Relaxed structures from a DFT study of Cl at the coincidence interface of Rh(111) with bcc Ta(110)

They can include metastable forms and reference structures, such as a clean host or a free molecule. Learned potentials proposed many of the starting structures, and made any amorphous part.

A periodic cell (ClRh83Ta40), relaxed in r2SCAN with the first 22 atoms held:
124
Lattice="-4.0309 6.9817 0 -6.7181 -6.9817 0 -1.6862 0.5122 24.852" pbc="T T T"
Ta -6.962 -2.056 20.617
Ta -7.423 0.761 20.642
Ta -2.049 0.761 20.642
Ta -5.618 4.926 20.617
Ta -9.33 -3.496 20.652
Ta -9.821 -0.754 20.651
Ta -4.446 -0.754 20.651
Ta -10.343 2.073 20.652
Ta -4.969 2.073 20.652
Ta -7.986 3.486 20.652
Rh -5.959 -2.443 22.842
Rh -4.616 4.539 22.842
Rh -7.479 -4.71 22.873
Rh -8.701 -2.368 22.888
Rh -7.414 -0.171 22.936
Rh -8.74 2.199 22.877
Rh -3.366 2.199 22.877
Rh -6.136 2.272 22.873
Rh -7.358 4.614 22.888
Rh -6.07 6.811 22.936
Rh -10.134 -0.016 22.974
Rh -4.759 -0.016 22.974
Rh -7.074 -6.046 0.292
Rh -8.386 -3.717 0.292
Rh -5.711 -3.691 0.263
Rh -9.748 -1.389 0.296
Rh -7.094 -1.356 0.307
Rh -4.374 -1.388 0.293
Rh -1.718 -1.357 0.308
Rh -5.73 0.936 0.29
Rh -8.434 0.984 0.312
Rh -3.057 0.985 0.31
Rh -7.045 3.262 0.291
Rh -4.367 3.289 0.267
Rh -7.069 -4.476 2.478
Rh -8.418 -2.15 2.48
Rh -3.041 -2.15 2.476
Rh -5.733 -2.148 2.476
Rh -9.765 0.178 2.479
Rh -7.082 0.184 2.477
Rh -4.392 0.178 2.474
Rh -1.704 0.182 2.478
Rh -8.415 2.522 2.48
Rh -5.724 2.509 2.47
Rh -3.039 2.518 2.475
Rh -4.388 4.835 2.481
Rh -4.386 1.738 4.647
Rh -5.73 -5.253 4.664
Rh -7.077 -2.924 4.668
Rh -4.391 -2.934 4.656
Rh -8.421 -0.597 4.669
Rh -5.732 -0.6 4.657
Rh -3.046 -0.596 4.66
Rh -7.07 1.726 4.668
Rh -1.697 1.736 4.661
Rh -5.733 4.058 4.671
Rh -3.045 4.059 4.673
Rh -4.391 6.385 4.67
Rh -4.39 -1.403 6.83
Rh -5.742 0.965 6.804
Rh -3.013 0.963 6.817
Rh -7.078 -6.022 6.857
Rh -8.423 -3.689 6.857
Rh -5.743 -3.71 6.861
Rh -9.761 -1.367 6.86
Rh -7.066 -1.377 6.863
Rh -8.427 0.966 6.854
Rh -7.107 3.299 6.852
Rh -4.391 3.284 6.858
Rh -5.743 5.612 6.872
Cl -4.674 0.626 8.945
Rh -5.745 -2.2 9.033
Rh -3.063 -2.102 9.04
Rh -1.637 0.172 9.046
Rh -4.382 4.84 9.042
Rh -7.118 -4.461 9.056
Rh -8.427 -2.137 9.054
Rh -7.148 0.149 9.053
Rh -9.773 0.204 9.054
Rh -8.466 2.52 9.081
Rh -3.045 2.532 9.083
Rh -5.821 2.638 9.088
Rh -4.398 6.341 11.245
Rh -7.11 -2.866 11.332
Rh -4.345 -2.909 11.283
Rh -5.741 -0.645 11.288
Rh -8.463 -0.499 11.28
Rh -3.126 -0.479 11.262
Rh -7.151 1.701 11.342
Rh -1.796 1.692 11.328
Rh -5.77 4.14 11.344
Rh -2.997 4.063 11.316
Rh -9.893 1.777 11.388
Rh -4.532 1.83 11.525
Ta -7.776 -4.169 13.548
Ta -5.428 -2.74 13.547
Ta -2.951 -1.434 13.535
Ta -8.346 -1.441 13.564
Ta -11.306 0.081 13.572
Ta -5.941 0.078 13.59
Ta -8.819 1.384 13.594
Ta -3.43 1.379 13.646
Ta -6.451 2.816 13.575
Ta -4.095 4.235 13.563
Ta -6.317 -4.874 15.95
Ta -9.301 -3.476 15.925
Ta -6.876 -2.086 15.922
Ta -9.831 -0.689 15.921
Ta -4.449 -0.688 15.921
Ta -7.407 0.711 15.945
Ta -7.965 3.508 15.927
Ta -5.541 4.894 15.932
Ta -2.015 0.708 15.953
Ta -4.981 2.11 15.965
Ta -7.808 -4.183 18.283
Ta -5.421 -2.782 18.261
Ta -8.371 -1.388 18.272
Ta -2.997 -1.386 18.276
Ta -11.308 0.006 18.293
Ta -5.936 0.007 18.291
Ta -8.893 1.411 18.285
Ta -3.517 1.413 18.288
Ta -6.468 2.798 18.287
Ta -4.077 4.198 18.264

A periodic cell (ClRh84Ta40), relaxed in r2SCAN with the first 22 atoms held:
125
Lattice="-4.0309 6.9817 0 -6.7181 -6.9817 0 -1.6862 0.5122 24.852" pbc="T T T"
Ta -6.962 -2.056 20.617
Ta -7.423 0.761 20.642
Ta -2.049 0.761 20.642
Ta -5.618 4.926 20.617
Ta -9.33 -3.496 20.652
Ta -9.821 -0.754 20.651
Ta -4.446 -0.754 20.651
Ta -10.343 2.073 20.652
Ta -4.969 2.073 20.652
Ta -7.986 3.486 20.652
Rh -5.959 -2.443 22.842
Rh -4.616 4.539 22.842
Rh -7.479 -4.71 22.873
Rh -8.701 -2.368 22.888
Rh -7.414 -0.171 22.936
Rh -8.74 2.199 22.877
Rh -3.366 2.199 22.877
Rh -6.136 2.272 22.873
Rh -7.358 4.614 22.888
Rh -6.07 6.811 22.936
Rh -10.134 -0.016 22.974
Rh -4.759 -0.016 22.974
Rh -7.088 -6.046 0.279
Rh -8.401 -3.718 0.281
Rh -5.724 -3.692 0.256
Rh -9.762 -1.389 0.283
Rh -7.106 -1.357 0.296
Rh -4.387 -1.388 0.286
Rh -1.732 -1.357 0.296
Rh -5.744 0.936 0.282
Rh -8.447 0.985 0.298
Rh -3.072 0.985 0.299
Rh -7.056 3.263 0.281
Rh -4.38 3.29 0.257
Rh -7.09 -4.474 2.454
Rh -8.441 -2.151 2.458
Rh -5.755 -2.147 2.46
Rh -3.065 -2.15 2.461
Rh -9.79 0.18 2.455
Rh -7.103 0.186 2.461
Rh -4.413 0.18 2.462
Rh -1.729 0.186 2.46
Rh -8.437 2.519 2.457
Rh -5.746 2.509 2.458
Rh -3.064 2.519 2.458
Rh -4.412 4.835 2.461
Rh -5.767 -5.247 4.634
Rh -7.112 -2.921 4.64
Rh -4.423 -2.923 4.641
Rh -8.456 -0.594 4.632
Rh -5.768 -0.591 4.64
Rh -3.075 -0.591 4.64
Rh -7.109 1.734 4.642
Rh -4.42 1.737 4.64
Rh -1.733 1.737 4.639
Rh -5.765 4.06 4.644
Rh -3.077 4.06 4.647
Rh -4.421 6.39 4.636
Rh -7.127 -6.021 6.822
Rh -8.473 -3.693 6.824
Rh -5.784 -3.706 6.813
Rh -9.812 -1.362 6.821
Rh -7.122 -1.363 6.816
Rh -4.43 -1.364 6.81
Rh -8.471 0.962 6.821
Rh -5.78 0.966 6.822
Rh -3.089 0.96 6.824
Rh -7.126 3.287 6.821
Rh -4.435 3.278 6.827
Rh -5.772 5.612 6.822
Rh -5.789 -2.161 8.948
Rh -7.158 -4.457 8.997
Rh -8.485 -2.111 8.992
Rh -3.093 -2.116 8.985
Rh -9.846 0.201 9.01
Rh -7.132 0.187 8.995
Rh -4.463 0.198 8.996
Rh -1.748 0.171 9.001
Rh -8.497 2.506 9.01
Rh -5.806 2.532 9.001
Rh -3.11 2.505 9.031
Rh -4.425 4.808 8.997
Rh -4.43 -2.906 11.098
Rh -5.803 -0.644 11.141
Rh -7.182 -2.886 11.197
Rh -8.506 -0.484 11.227
Rh -3.129 -0.515 11.242
Rh -7.181 1.71 11.24
Rh -4.449 6.322 11.199
Rh -4.517 1.735 11.276
Rh -1.791 1.685 11.261
Rh -3.03 4.035 11.28
Rh -5.792 4.103 11.251
Rh -9.907 1.771 11.353
Ta -5.794 -2.525 13.34
Ta -5.915 2.618 13.41
Ta -7.834 -4.162 13.533
Ta -8.388 -1.4 13.539
Ta -2.847 -1.417 13.513
Ta -11.268 0.12 13.532
Ta -5.893 0.057 13.535
Ta -8.778 1.341 13.547
Ta -3.344 1.36 13.539
Ta -4.003 4.334 13.552
Cl -7.913 3.484 13.868
Ta -9.274 -3.458 15.939
Ta -4.424 -0.683 15.934
Ta -9.808 -0.641 15.943
Ta -1.993 0.701 15.941
Ta -6.336 -4.849 15.953
Ta -6.887 -2.06 15.954
Ta -7.351 0.702 15.96
Ta -4.891 2.079 15.987
Ta -5.465 4.894 15.955
Ta -7.914 3.503 16.137
Ta -7.8 -4.175 18.288
Ta -5.438 -2.765 18.325
Ta -8.365 -1.373 18.286
Ta -2.977 -1.392 18.289
Ta -11.298 0.014 18.292
Ta -5.917 0.005 18.307
Ta -8.887 1.423 18.298
Ta -3.487 1.406 18.295
Ta -6.417 2.782 18.35
Ta -4.054 4.204 18.277

A slab (ClRh84Ta40), relaxed in r2SCAN with the first 22 atoms held:
125
Lattice="-4.0309 6.9817 0 -6.7181 -6.9817 0 0 0 35.43" pbc="T T F"
Ta -6.312 -4.909 13.519
Ta -3.955 -3.496 13.519
Ta -6.962 -2.056 13.484
Ta -9.821 -0.754 13.518
Ta -4.446 -0.754 13.518
Ta -7.423 0.761 13.509
Ta -2.049 0.761 13.509
Ta -4.969 2.073 13.519
Ta -2.612 3.486 13.519
Ta -5.618 4.926 13.484
Rh -4.709 -4.783 15.744
Rh -7.479 -4.71 15.74
Rh -5.959 -2.443 15.709
Rh -3.366 2.199 15.744
Rh -6.136 2.272 15.74
Rh -4.616 4.539 15.709
Rh -8.701 -2.368 15.755
Rh -3.327 -2.368 15.755
Rh -7.414 -0.171 15.803
Rh -2.039 -0.171 15.803
Rh -10.134 -0.016 15.841
Rh -4.759 -0.016 15.841
Cl -6.489 -5.179 4.636
Ta -7.919 -4.148 6.456
Ta -5.401 -2.757 6.499
Ta -8.376 -1.4 6.522
Ta -2.996 -1.404 6.487
Ta -5.956 0.009 6.498
Ta -0.598 -0.036 6.468
Ta -8.818 1.363 6.462
Ta -3.539 1.381 6.534
Ta -6.487 2.791 6.509
Ta -4.074 4.181 6.495
Ta -6.356 -4.89 8.738
Ta -3.942 -3.493 8.776
Ta -6.894 -2.1 8.785
Ta -9.86 -0.7 8.783
Ta -4.474 -0.696 8.782
Ta -7.416 0.692 8.817
Ta -2.051 0.695 8.79
Ta -5.011 2.097 8.815
Ta -2.609 3.496 8.806
Ta -5.56 4.882 8.783
Ta -7.815 -4.195 11.133
Ta -5.429 -2.79 11.12
Ta -8.381 -1.394 11.129
Ta -3.005 -1.393 11.141
Ta -0.572 0.002 11.148
Ta -8.915 1.403 11.137
Ta -3.525 1.402 11.145
Ta -6.488 2.786 11.141
Ta -4.092 4.195 11.133
Ta -5.942 -0.004 11.163
Rh -6.078 -5.488 18.036
Rh -7.388 -3.181 17.99
Rh -4.69 -3.206 18.015
Rh -6.054 -0.876 18.019
Rh -8.771 -0.846 18.034
Rh -3.397 -0.845 18.034
Rh -7.408 1.448 18.016
Rh -2.034 1.448 18.016
Rh -4.734 1.494 18.036
Rh -6.044 3.801 17.99
Rh -3.347 3.775 18.015
Rh -4.711 6.106 18.02
Rh -6.055 -3.954 20.204
Rh -7.405 -1.638 20.207
Rh -4.716 -1.638 20.207
Rh -2.03 -1.638 20.207
Rh -8.75 0.694 20.208
Rh -6.063 0.691 20.208
Rh -3.376 0.695 20.208
Rh -0.689 0.691 20.208
Rh -7.396 3.021 20.203
Rh -4.711 3.027 20.204
Rh -2.021 3.021 20.202
Rh -3.373 5.343 20.207
Rh -7.401 -4.736 22.394
Rh -4.712 -4.737 22.398
Rh -8.745 -2.411 22.4
Rh -6.057 -2.412 22.397
Rh -3.37 -2.411 22.4
Rh -10.088 -0.083 22.398
Rh -7.4 -0.083 22.398
Rh -4.713 -0.083 22.398
Rh -2.026 -0.083 22.398
Rh -6.057 2.246 22.394
Rh -3.368 2.244 22.398
Rh -4.713 4.57 22.397
Rh -6.057 -5.512 24.603
Rh -7.401 -3.186 24.604
Rh -4.714 -3.185 24.604
Rh -8.745 -0.858 24.604
Rh -6.058 -0.858 24.604
Rh -3.37 -0.858 24.604
Rh -7.401 1.469 24.602
Rh -4.713 1.469 24.603
Rh -2.027 1.469 24.602
Rh -6.057 3.796 24.604
Rh -3.37 3.797 24.604
Rh -4.714 6.124 24.604
Rh -6.059 -3.963 26.782
Rh -7.403 -1.636 26.783
Rh -4.716 -1.635 26.782
Rh -2.029 -1.636 26.783
Rh -8.746 0.692 26.782
Rh -6.059 0.693 26.781
Rh -3.372 0.692 26.782
Rh -0.685 0.693 26.781
Rh -7.404 3.019 26.783
Rh -4.716 3.019 26.782
Rh -2.029 3.02 26.783
Rh -3.373 5.347 26.782
Rh -7.4 -4.736 28.934
Rh -4.713 -4.735 28.935
Rh -8.743 -2.408 28.935
Rh -6.056 -2.408 28.934
Rh -3.369 -2.408 28.935
Rh -10.087 -0.081 28.934
Rh -7.4 -0.081 28.934
Rh -4.712 -0.081 28.934
Rh -2.026 -0.081 28.934
Rh -6.056 2.246 28.934
Rh -3.369 2.247 28.935
Rh -4.713 4.574 28.934

A slab (ClRh84Ta40), relaxed in r2SCAN with the first 22 atoms held:
125
Lattice="-4.0309 6.9817 0 -6.7181 -6.9817 0 0 0 35.43" pbc="T T F"
Ta -6.312 -4.909 13.519
Ta -3.955 -3.496 13.519
Ta -6.962 -2.056 13.484
Ta -9.821 -0.754 13.518
Ta -4.446 -0.754 13.518
Ta -7.423 0.761 13.509
Ta -2.049 0.761 13.509
Ta -4.969 2.073 13.519
Ta -2.612 3.486 13.519
Ta -5.618 4.926 13.484
Rh -4.709 -4.783 15.744
Rh -7.479 -4.71 15.74
Rh -5.959 -2.443 15.709
Rh -3.366 2.199 15.744
Rh -6.136 2.272 15.74
Rh -4.616 4.539 15.709
Rh -8.701 -2.368 15.755
Rh -3.327 -2.368 15.755
Rh -7.414 -0.171 15.803
Rh -2.039 -0.171 15.803
Rh -10.134 -0.016 15.841
Rh -4.759 -0.016 15.841
Ta -7.836 -4.188 6.499
Ta -5.414 -2.789 6.497
Ta -8.371 -1.395 6.501
Ta -2.996 -1.395 6.501
Ta -5.954 0.002 6.499
Ta -0.58 0.002 6.499
Ta -8.911 1.397 6.505
Ta -3.536 1.397 6.505
Ta -6.493 2.794 6.5
Ta -4.07 4.192 6.498
Ta -6.355 -4.885 8.789
Ta -3.94 -3.49 8.78
Ta -6.897 -2.094 8.787
Ta -9.852 -0.696 8.787
Ta -4.477 -0.696 8.788
Ta -7.428 0.7 8.79
Ta -2.054 0.7 8.79
Ta -5.012 2.097 8.789
Ta -2.596 3.492 8.78
Ta -5.553 4.887 8.787
Ta -7.821 -4.192 11.138
Ta -5.429 -2.787 11.127
Ta -8.379 -1.393 11.138
Ta -3.004 -1.393 11.138
Ta -8.908 1.403 11.143
Ta -3.534 1.402 11.144
Ta -6.477 2.789 11.138
Ta -4.085 4.195 11.127
Ta -5.948 -0.001 11.155
Ta -0.573 -0.001 11.155
Rh -6.077 -5.487 18.036
Rh -7.387 -3.179 17.991
Rh -4.689 -3.206 18.015
Rh -6.053 -0.874 18.019
Rh -8.77 -0.844 18.035
Rh -3.396 -0.844 18.031
Rh -7.408 1.448 18.015
Rh -2.032 1.45 18.017
Rh -4.734 1.495 18.036
Rh -6.044 3.802 17.99
Rh -3.346 3.776 18.014
Rh -4.71 6.107 18.02
Rh -6.054 -3.954 20.203
Rh -7.403 -1.636 20.207
Rh -4.714 -1.638 20.201
Rh -2.028 -1.635 20.206
Rh -8.748 0.696 20.208
Rh -6.06 0.691 20.21
Rh -3.376 0.694 20.211
Rh -0.687 0.692 20.208
Rh -7.394 3.024 20.206
Rh -4.709 3.029 20.204
Rh -2.02 3.022 20.202
Rh -3.371 5.345 20.206
Rh -7.399 -4.733 22.395
Rh -4.711 -4.737 22.397
Rh -8.743 -2.41 22.401
Rh -6.057 -2.412 22.396
Rh -3.367 -2.412 22.397
Rh -10.086 -0.082 22.399
Rh -7.402 -0.082 22.399
Rh -4.712 -0.078 22.393
Rh -2.019 -0.079 22.402
Rh -6.054 2.248 22.393
Rh -3.365 2.249 22.398
Rh -4.71 4.571 22.397
Rh -6.054 -5.51 24.6
Rh -7.395 -3.179 24.606
Rh -4.711 -3.18 24.603
Rh -8.737 -0.856 24.607
Rh -6.046 -0.852 24.593
Rh -3.374 -0.861 24.583
Rh -7.397 1.471 24.6
Rh -4.708 1.468 24.608
Rh -2.026 1.466 24.606
Rh -6.057 3.802 24.608
Rh -3.368 3.799 24.602
Rh -4.717 6.127 24.608
Rh -6.057 -3.959 26.775
Rh -7.416 -1.643 26.81
Rh -4.71 -1.628 26.771
Rh -2.01 -1.639 26.811
Rh -8.744 0.694 26.776
Rh -6.058 0.692 26.774
Rh -3.366 0.711 26.811
Rh -0.679 0.696 26.778
Rh -7.398 3.023 26.775
Rh -4.709 3.024 26.778
Rh -2.028 3.024 26.777
Rh -3.369 5.346 26.777
Rh -7.368 -4.746 28.925
Rh -4.706 -4.725 28.93
Rh -6.04 -2.403 28.931
Rh -3.379 -2.409 28.929
Rh -7.391 -0.072 28.93
Rh -4.716 -0.088 28.928
Rh -2.024 -0.078 28.933
Rh -10.079 -0.045 28.925
Rh -6.083 2.231 28.922
Rh -8.698 -2.381 28.968
Rh -3.367 2.199 28.971
Rh -4.75 4.601 28.97
Cl -3.371 3.797 30.806

A slab (ClRh83Ta40), relaxed in r2SCAN with the first 22 atoms held:
124
Lattice="-4.0309 6.9817 0 -6.7181 -6.9817 0 0 0 35.43" pbc="T T F"
Ta -6.312 -4.909 13.519
Ta -3.955 -3.496 13.519
Ta -6.962 -2.056 13.484
Ta -9.821 -0.754 13.518
Ta -4.446 -0.754 13.518
Ta -7.423 0.761 13.509
Ta -2.049 0.761 13.509
Ta -4.969 2.073 13.519
Ta -2.612 3.486 13.519
Ta -5.618 4.926 13.484
Rh -4.709 -4.783 15.744
Rh -7.479 -4.71 15.74
Rh -5.959 -2.443 15.709
Rh -3.366 2.199 15.744
Rh -6.136 2.272 15.74
Rh -4.616 4.539 15.709
Rh -8.701 -2.368 15.755
Rh -3.327 -2.368 15.755
Rh -7.414 -0.171 15.803
Rh -2.039 -0.171 15.803
Rh -10.134 -0.016 15.841
Rh -4.759 -0.016 15.841
Cl -9.979 -0.982 4.638
Ta -7.842 -4.194 6.518
Ta -5.418 -2.782 6.497
Ta -8.279 -1.43 6.462
Ta -3.001 -1.41 6.533
Ta -5.949 -0.001 6.511
Ta -0.665 0.041 6.457
Ta -8.898 1.429 6.505
Ta -3.539 1.386 6.501
Ta -6.493 2.784 6.486
Ta -4.089 4.15 6.466
Ta -9.853 -0.701 8.736
Ta -6.353 -4.89 8.785
Ta -3.936 -3.489 8.774
Ta -6.883 -2.103 8.814
Ta -4.477 -0.696 8.814
Ta -7.431 0.696 8.787
Ta -2.066 0.704 8.815
Ta -5.017 2.092 8.785
Ta -2.604 3.489 8.774
Ta -5.549 4.882 8.787
Ta -7.822 -4.194 11.129
Ta -5.423 -2.789 11.135
Ta -8.385 -1.392 11.131
Ta -2.995 -1.393 11.139
Ta -0.567 -0.002 11.149
Ta -8.909 1.401 11.137
Ta -6.477 2.788 11.142
Ta -4.083 4.196 11.12
Ta -5.957 -0.003 11.158
Ta -3.54 1.402 11.15
Rh -6.078 -5.488 18.035
Rh -7.388 -3.181 17.991
Rh -4.691 -3.207 18.016
Rh -6.053 -0.877 18.018
Rh -8.771 -0.845 18.034
Rh -3.398 -0.847 18.032
Rh -7.408 1.448 18.02
Rh -2.034 1.446 18.014
Rh -4.735 1.493 18.037
Rh -6.045 3.8 17.989
Rh -3.349 3.774 18.015
Rh -4.712 6.105 18.018
Rh -6.055 -3.957 20.203
Rh -7.405 -1.639 20.204
Rh -4.717 -1.64 20.205
Rh -2.031 -1.64 20.204
Rh -8.751 0.694 20.21
Rh -6.063 0.693 20.213
Rh -3.376 0.693 20.206
Rh -0.69 0.689 20.205
Rh -7.396 3.016 20.212
Rh -4.713 3.026 20.204
Rh -2.021 3.019 20.198
Rh -3.373 5.342 20.203
Rh -7.404 -4.739 22.391
Rh -4.719 -4.742 22.406
Rh -8.745 -2.413 22.395
Rh -6.057 -2.412 22.395
Rh -3.371 -2.412 22.397
Rh -10.091 -0.087 22.393
Rh -7.401 -0.086 22.395
Rh -4.713 -0.087 22.394
Rh -2.027 -0.086 22.401
Rh -6.053 2.248 22.413
Rh -3.366 2.241 22.394
Rh -4.714 4.571 22.393
Rh -6.059 -5.514 24.595
Rh -7.403 -3.19 24.599
Rh -4.714 -3.185 24.605
Rh -8.748 -0.862 24.596
Rh -6.057 -0.858 24.601
Rh -3.368 -0.859 24.602
Rh -7.405 1.463 24.612
Rh -4.714 1.469 24.599
Rh -2.03 1.462 24.605
Rh -6.057 3.795 24.604
Rh -3.373 3.794 24.596
Rh -4.719 6.123 24.605
Rh -6.061 -3.968 26.77
Rh -7.404 -1.639 26.771
Rh -4.704 -1.63 26.776
Rh -2.03 -1.597 26.822
Rh -8.757 0.688 26.767
Rh -6.053 0.693 26.769
Rh -3.345 0.666 26.823
Rh -0.713 0.674 26.814
Rh -7.398 3.02 26.774
Rh -4.719 3.015 26.768
Rh -2.033 3.006 26.777
Rh -3.383 5.35 26.775
Rh -7.398 -4.733 28.901
Rh -4.714 -4.729 28.923
Rh -8.752 -2.413 28.936
Rh -6.061 -2.426 28.929
Rh -3.375 -2.421 28.908
Rh -10.056 -0.075 28.904
Rh -7.402 -0.087 28.925
Rh -4.75 -0.1 28.908
Rh -6.049 2.24 28.925
Rh -3.382 2.266 28.907
Rh -4.705 4.546 28.905
